Relaxed structures: Fm-3m NaCl(100) on P21/c La2SiO5(10-1)

10 cells of NaCl(100) on 2 of La2SiO5(10-1), with [011] along [010]; the film is strained by −1.4% and −4.5% in the plane and +1.3% along its normal. The learned potential PET-MAD placed the film on the substrate, for up to three pairs of terminations. DFT then relaxed up to 6 Å on each side of the interface, with the rest of the substrate held and the rest of the film rigid, and the same atoms of each slab alone.

The interface (70 Cl, 48 La, 70 Na, 120 O and 24 Si atoms), relaxed in r2SCAN+rVV10:
332
Lattice="7.5015 0 0 0 19.363 0 0 0 50.4" pbc="T T F"
O 0.63 5.784 6.528
O 0.63 15.466 6.528
O 3.933 2.327 6.803
O 3.933 12.009 6.803
O 2.765 9.475 6.955
O 2.765 19.157 6.955
O 5.666 4.455 7.08
O 5.666 14.136 7.08
O 6.577 9.468 7.182
O 6.577 19.149 7.182
La 2.704 4.431 7.369
La 0.912 8.067 7.449
La 2.704 14.112 7.369
La 0.912 17.749 7.449
Si 6.987 5.23 7.569
Si 6.987 14.911 7.569
Si 3.107 1.221 7.662
Si 3.107 10.903 7.662
La 6.189 2.09 7.845
La 6.189 11.771 7.845
La 4.736 8.185 7.863
La 4.736 17.867 7.863
O 2.886 6.65 8.149
O 2.886 16.331 8.149
O 1.835 1.996 8.264
O 1.835 11.678 8.264
O 6.573 6.587 8.42
O 6.573 16.269 8.42
O 0.354 4.16 8.474
O 0.354 13.842 8.474
O 4.261 0.769 8.781
O 4.261 10.451 8.781
O 3.221 4.271 9.65
O 3.221 13.953 9.65
O 7.186 0.875 9.95
O 0.989 8.155 9.948
O 7.186 10.556 9.95
O 0.989 17.836 9.948
O 5.615 2.994 10.116
O 5.615 12.675 10.116
O 4.704 7.979 10.205
O 4.704 17.66 10.205
La 1.105 2.954 10.46
La 1.105 12.635 10.46
La 2.807 6.578 10.593
La 2.807 16.26 10.593
Si 4.332 3.73 10.742
Si 4.332 13.412 10.742
Si 0.565 9.488 10.813
Si 0.565 19.169 10.813
La 6.574 6.623 10.952
La 6.574 16.304 10.952
La 4.902 0.577 11.084
La 4.902 10.259 11.084
O 1.84 0.545 11.444
O 0.968 5.253 11.359
O 1.84 10.227 11.444
O 0.968 14.934 11.359
O 3.47 2.673 11.643
O 4.744 5.077 11.574
O 3.47 12.355 11.643
O 4.744 14.759 11.574
O 6.971 8.917 11.903
O 6.971 18.598 11.903
O 0.531 2.815 12.84
O 0.531 12.496 12.84
O 4.032 9.059 13.099
O 4.032 18.74 13.099
O 2.757 6.654 13.168
O 2.757 16.336 13.168
O 5.646 1.493 13.304
O 5.646 11.175 13.304
O 6.553 6.493 13.386
O 6.553 16.174 13.386
La 2.596 1.499 13.674
La 2.596 11.18 13.674
La 0.935 5.102 13.787
La 0.935 14.784 13.787
Si 6.917 2.261 13.92
Si 6.917 11.942 13.92
Si 3.166 8.004 14.007
Si 3.166 17.686 14.007
La 4.686 5.163 14.14
La 4.686 14.844 14.14
La 6.347 8.767 14.253
La 6.347 18.448 14.253
O 2.802 3.772 14.541
O 2.802 13.454 14.541
O 1.895 8.772 14.623
O 1.895 18.454 14.623
O 0.281 1.207 14.828
O 6.508 3.611 14.758
O 0.281 10.888 14.828
O 6.508 13.292 14.758
O 4.281 7.45 15.087
O 4.281 17.132 15.087
O 3.22 1.348 16.024
O 3.22 11.03 16.024
O 7.221 7.592 16.283
O 7.221 17.274 16.283
O 0.994 5.188 16.353
O 0.994 14.87 16.353
O 5.607 0.027 16.488
O 5.607 9.708 16.488
O 4.699 5.026 16.57
O 4.699 14.708 16.57
La 1.155 0.032 16.858
La 1.155 9.714 16.858
La 2.816 3.636 16.971
La 2.816 13.317 16.971
Si 4.335 0.795 17.104
Si 4.335 10.476 17.104
Si 0.585 6.538 17.191
Si 0.585 16.219 17.191
La 6.566 3.697 17.324
La 6.566 13.378 17.324
La 4.905 7.3 17.437
La 4.905 16.982 17.437
O 0.948 2.306 17.725
O 0.948 11.987 17.725
O 1.856 7.306 17.807
O 1.856 16.987 17.807
O 4.744 2.144 17.943
O 4.744 11.826 17.943
O 3.47 9.422 18.012
O 3.47 19.103 18.012
O 6.971 5.984 18.271
O 6.971 15.665 18.271
O 0.531 9.563 19.208
O 0.531 19.245 19.208
O 4.038 15.778 19.432
O 4.024 6.118 19.501
O 2.791 3.707 19.579
O 2.788 13.37 19.552
O 5.661 8.228 19.694
O 6.556 13.208 19.744
O 5.649 17.926 19.667
O 6.555 3.554 19.779
La 2.594 17.905 20.004
La 0.947 2.152 20.15
La 2.61 8.222 20.055
La 0.939 11.832 20.14
Si 6.938 8.985 20.309
Si 6.927 18.669 20.293
Si 3.171 5.065 20.412
Si 3.186 14.74 20.355
La 4.703 2.232 20.55
La 4.701 11.901 20.525
La 6.396 15.525 20.606
La 6.39 5.843 20.676
O 2.841 0.819 20.924
O 2.825 10.484 20.934
O 1.886 5.806 21.032
O 1.908 15.499 20.956
O 0.317 17.593 21.138
O 6.5 0.633 21.168
O 0.333 7.912 21.16
O 6.508 10.312 21.179
O 4.304 14.218 21.449
O 4.298 4.54 21.502
O 3.244 17.727 22.29
O 3.235 8.019 22.437
O 0.991 2.22 22.605
O 0.926 11.905 22.635
O 7.229 14.37 22.567
O 7.132 4.625 22.759
O 5.676 16.474 22.801
O 5.698 6.873 22.926
O 4.648 11.852 22.988
O 4.626 2.136 23.072
La 1.314 16.377 23.218
La 2.75 0.604 23.288
La 1.293 6.766 23.296
La 2.737 10.353 23.306
Si 4.396 17.253 23.371
Si 0.625 3.547 23.523
Si 0.597 13.292 23.451
Si 4.408 7.608 23.555
La 6.592 0.701 23.704
La 6.551 10.497 23.71
La 4.868 14.116 23.735
La 4.791 4.378 23.802
O 1.964 4.36 23.908
O 0.867 9.072 23.936
O 1.941 14.023 23.937
O 0.886 18.605 23.943
O 4.714 18.639 24.159
O 4.672 9.059 24.281
O 3.576 16.2 24.294
O 3.641 6.49 24.467
O 6.979 12.826 24.549
O 7.174 2.854 24.661
Cl 2.192 11.532 26.333
Na 3.957 17.509 26.335
Na 0.221 13.505 26.607
Cl 5.803 15.453 26.572
Cl 2.207 0.307 26.677
Na 4.02 9.525 26.732
Cl 5.948 0.281 26.85
Na 0.216 2.327 26.825
Na 3.848 6.124 26.824
Na 0.281 17.691 26.809
Cl 5.643 4.18 26.909
Cl 5.727 11.559 26.943
Cl 1.976 7.846 27.042
Cl 5.95 7.786 27.049
Cl 1.956 15.622 26.985
Cl 2.151 4.056 27.147
Na 0.252 9.758 27.089
Na 3.994 2.123 27.228
Na 0.222 5.856 27.224
Na 3.781 13.618 27.151
Cl 0.201 13.636 29.643
Na 5.84 15.616 29.632
Na 2.08 0.124 29.681
Na 5.835 0.122 29.736
Cl 0.191 2.08 29.722
Cl 3.92 9.814 29.738
Na 5.81 11.714 29.748
Na 2.053 15.646 29.725
Cl 0.189 17.572 29.692
Cl 3.967 17.552 29.654
Na 2.088 4.011 29.841
Na 5.798 4.026 29.802
Cl 3.946 5.955 29.819
Na 2.073 7.858 29.797
Na 5.809 7.877 29.788
Cl 0.207 9.823 29.818
Na 2.072 11.725 29.844
Cl 3.937 13.674 29.795
Cl 3.963 2.044 29.869
Cl 0.185 5.926 29.891
Cl 2.069 0.128 32.592
Cl 5.82 0.128 32.592
Na 0.194 2.064 32.592
Na 3.944 2.064 32.592
Cl 2.069 4.001 32.592
Cl 5.82 4.001 32.592
Na 0.194 5.937 32.592
Na 3.944 5.937 32.592
Cl 2.069 7.873 32.592
Cl 5.82 7.873 32.592
Na 0.194 9.81 32.592
Na 3.944 9.81 32.592
Cl 2.069 11.746 32.592
Cl 5.82 11.746 32.592
Na 0.194 13.682 32.592
Na 3.944 13.682 32.592
Cl 2.069 15.619 32.592
Cl 5.82 15.619 32.592
Na 0.194 17.555 32.592
Na 3.944 17.555 32.592
Na 2.069 0.128 35.403
Na 5.82 0.128 35.403
Cl 0.194 2.064 35.403
Cl 3.944 2.064 35.403
Na 2.069 4.001 35.403
Na 5.82 4.001 35.403
Cl 0.194 5.937 35.403
Cl 3.944 5.937 35.403
Na 2.069 7.873 35.403
Na 5.82 7.873 35.403
Cl 0.194 9.81 35.403
Cl 3.944 9.81 35.403
Na 2.069 11.746 35.403
Na 5.82 11.746 35.403
Cl 0.194 13.682 35.403
Cl 3.944 13.682 35.403
Na 2.069 15.619 35.403
Na 5.82 15.619 35.403
Cl 0.194 17.555 35.403
Cl 3.944 17.555 35.403
Cl 2.069 0.128 38.215
Cl 5.82 0.128 38.215
Na 0.194 2.064 38.215
Na 3.944 2.064 38.215
Cl 2.069 4.001 38.215
Cl 5.82 4.001 38.215
Na 0.194 5.937 38.215
Na 3.944 5.937 38.215
Cl 2.069 7.873 38.215
Cl 5.82 7.873 38.215
Na 0.194 9.81 38.215
Na 3.944 9.81 38.215
Cl 2.069 11.746 38.215
Cl 5.82 11.746 38.215
Na 0.194 13.682 38.215
Na 3.944 13.682 38.215
Cl 2.069 15.619 38.215
Cl 5.82 15.619 38.215
Na 0.194 17.555 38.215
Na 3.944 17.555 38.215
Na 2.079 0.132 41.044
Na 5.83 0.132 41.044
Cl 0.199 2.065 41.013
Cl 3.95 2.065 41.013
Na 2.079 4.005 41.044
Na 5.83 4.005 41.044
Cl 0.199 5.938 41.013
Cl 3.95 5.938 41.013
Na 2.079 7.877 41.044
Na 5.83 7.877 41.044
Cl 0.199 9.81 41.013
Cl 3.95 9.81 41.013
Na 2.079 11.75 41.044
Na 5.83 11.75 41.044
Cl 0.199 13.683 41.013
Cl 3.95 13.683 41.013
Na 2.079 15.622 41.044
Na 5.83 15.622 41.044
Cl 0.199 17.555 41.013
Cl 3.95 17.555 41.013
Na 0.197 2.063 43.779
Na 3.948 2.063 43.779
Na 0.197 5.936 43.779
Na 3.948 5.936 43.779
Na 0.197 9.809 43.779
Na 3.948 9.809 43.779
Na 0.197 13.681 43.779
Na 3.948 13.681 43.779
Na 0.197 17.554 43.779
Na 3.948 17.554 43.779
Cl 2.073 0.126 43.896
Cl 5.824 0.126 43.896
Cl 2.073 3.999 43.896
Cl 5.824 3.999 43.896
Cl 2.073 7.872 43.896
Cl 5.824 7.872 43.896
Cl 2.073 11.744 43.896
Cl 5.824 11.744 43.896
Cl 2.073 15.617 43.896
Cl 5.824 15.617 43.896

The strained slab of Fm-3m NaCl(100) alone (70 Cl and 70 Na atoms), relaxed in r2SCAN+rVV10:
140
Lattice="7.5015 0 0 0 19.363 0 0 0 30.24" pbc="T T F"
Cl 2.066 0.127 6.637
Cl 5.816 0.126 6.633
Cl 2.064 3.999 6.634
Cl 5.816 4.001 6.636
Cl 2.065 7.871 6.636
Cl 5.816 7.872 6.63
Cl 2.063 11.744 6.636
Cl 5.814 11.745 6.632
Cl 2.065 15.617 6.635
Cl 5.816 15.617 6.632
Na 0.187 2.064 6.754
Na 3.943 2.064 6.754
Na 0.189 5.936 6.753
Na 3.941 5.937 6.755
Na 0.189 9.808 6.758
Na 3.94 9.808 6.751
Na 0.19 13.682 6.753
Na 3.94 13.683 6.755
Na 0.19 17.555 6.753
Na 3.939 17.554 6.753
Na 2.063 0.13 9.468
Na 5.815 0.128 9.47
Cl 0.187 2.064 9.509
Cl 3.939 2.064 9.507
Na 2.063 4 9.464
Na 5.814 4.003 9.477
Cl 0.189 5.937 9.508
Cl 3.94 5.938 9.509
Na 2.065 7.874 9.471
Na 5.815 7.873 9.466
Cl 0.187 9.809 9.51
Cl 3.939 9.81 9.508
Na 2.064 11.746 9.472
Na 5.814 11.745 9.469
Cl 0.188 13.68 9.509
Cl 3.939 13.684 9.51
Na 2.061 15.617 9.478
Na 5.817 15.618 9.466
Cl 0.188 17.554 9.509
Cl 3.938 17.553 9.512
Cl 2.064 0.131 12.305
Cl 5.814 0.131 12.305
Na 0.188 2.067 12.305
Na 3.939 2.067 12.305
Cl 2.064 4.003 12.305
Cl 5.814 4.003 12.305
Na 0.188 5.939 12.305
Na 3.939 5.939 12.305
Cl 2.064 7.876 12.305
Cl 5.814 7.876 12.305
Na 0.188 9.812 12.305
Na 3.939 9.812 12.305
Cl 2.064 11.748 12.305
Cl 5.814 11.748 12.305
Na 0.188 13.685 12.305
Na 3.939 13.685 12.305
Cl 2.064 15.621 12.305
Cl 5.814 15.621 12.305
Na 0.188 17.557 12.305
Na 3.939 17.557 12.305
Na 2.064 0.131 15.117
Na 5.814 0.131 15.117
Cl 0.188 2.067 15.117
Cl 3.939 2.067 15.117
Na 2.064 4.003 15.117
Na 5.814 4.003 15.117
Cl 0.188 5.939 15.117
Cl 3.939 5.939 15.117
Na 2.064 7.876 15.117
Na 5.814 7.876 15.117
Cl 0.188 9.812 15.117
Cl 3.939 9.812 15.117
Na 2.064 11.748 15.117
Na 5.814 11.748 15.117
Cl 0.188 13.685 15.117
Cl 3.939 13.685 15.117
Na 2.064 15.621 15.117
Na 5.814 15.621 15.117
Cl 0.188 17.557 15.117
Cl 3.939 17.557 15.117
Cl 2.064 0.131 17.929
Cl 5.814 0.131 17.929
Na 0.188 2.067 17.929
Na 3.939 2.067 17.929
Cl 2.064 4.003 17.929
Cl 5.814 4.003 17.929
Na 0.188 5.939 17.929
Na 3.939 5.939 17.929
Cl 2.064 7.876 17.929
Cl 5.814 7.876 17.929
Na 0.188 9.812 17.929
Na 3.939 9.812 17.929
Cl 2.064 11.748 17.929
Cl 5.814 11.748 17.929
Na 0.188 13.685 17.929
Na 3.939 13.685 17.929
Cl 2.064 15.621 17.929
Cl 5.814 15.621 17.929
Na 0.188 17.557 17.929
Na 3.939 17.557 17.929
Cl 0.194 2.067 20.726
Cl 3.945 2.067 20.726
Cl 0.194 5.94 20.726
Cl 3.945 5.94 20.726
Cl 0.194 9.812 20.726
Cl 3.945 9.812 20.726
Cl 0.194 13.685 20.726
Cl 3.945 13.685 20.726
Cl 0.194 17.558 20.726
Cl 3.945 17.558 20.726
Na 2.074 0.134 20.758
Na 5.824 0.134 20.758
Na 2.074 4.007 20.758
Na 5.824 4.007 20.758
Na 2.074 7.879 20.758
Na 5.824 7.879 20.758
Na 2.074 11.752 20.758
Na 5.824 11.752 20.758
Na 2.074 15.625 20.758
Na 5.824 15.625 20.758
Na 0.192 2.066 23.492
Na 3.943 2.066 23.492
Na 0.192 5.938 23.492
Na 3.943 5.938 23.492
Na 0.192 9.811 23.492
Na 3.943 9.811 23.492
Na 0.192 13.684 23.492
Na 3.943 13.684 23.492
Na 0.192 17.556 23.492
Na 3.943 17.556 23.492
Cl 2.067 0.129 23.61
Cl 5.818 0.129 23.61
Cl 2.067 4.001 23.61
Cl 5.818 4.001 23.61
Cl 2.067 7.874 23.61
Cl 5.818 7.874 23.61
Cl 2.067 11.746 23.61
Cl 5.818 11.746 23.61
Cl 2.067 15.619 23.61
Cl 5.818 15.619 23.61
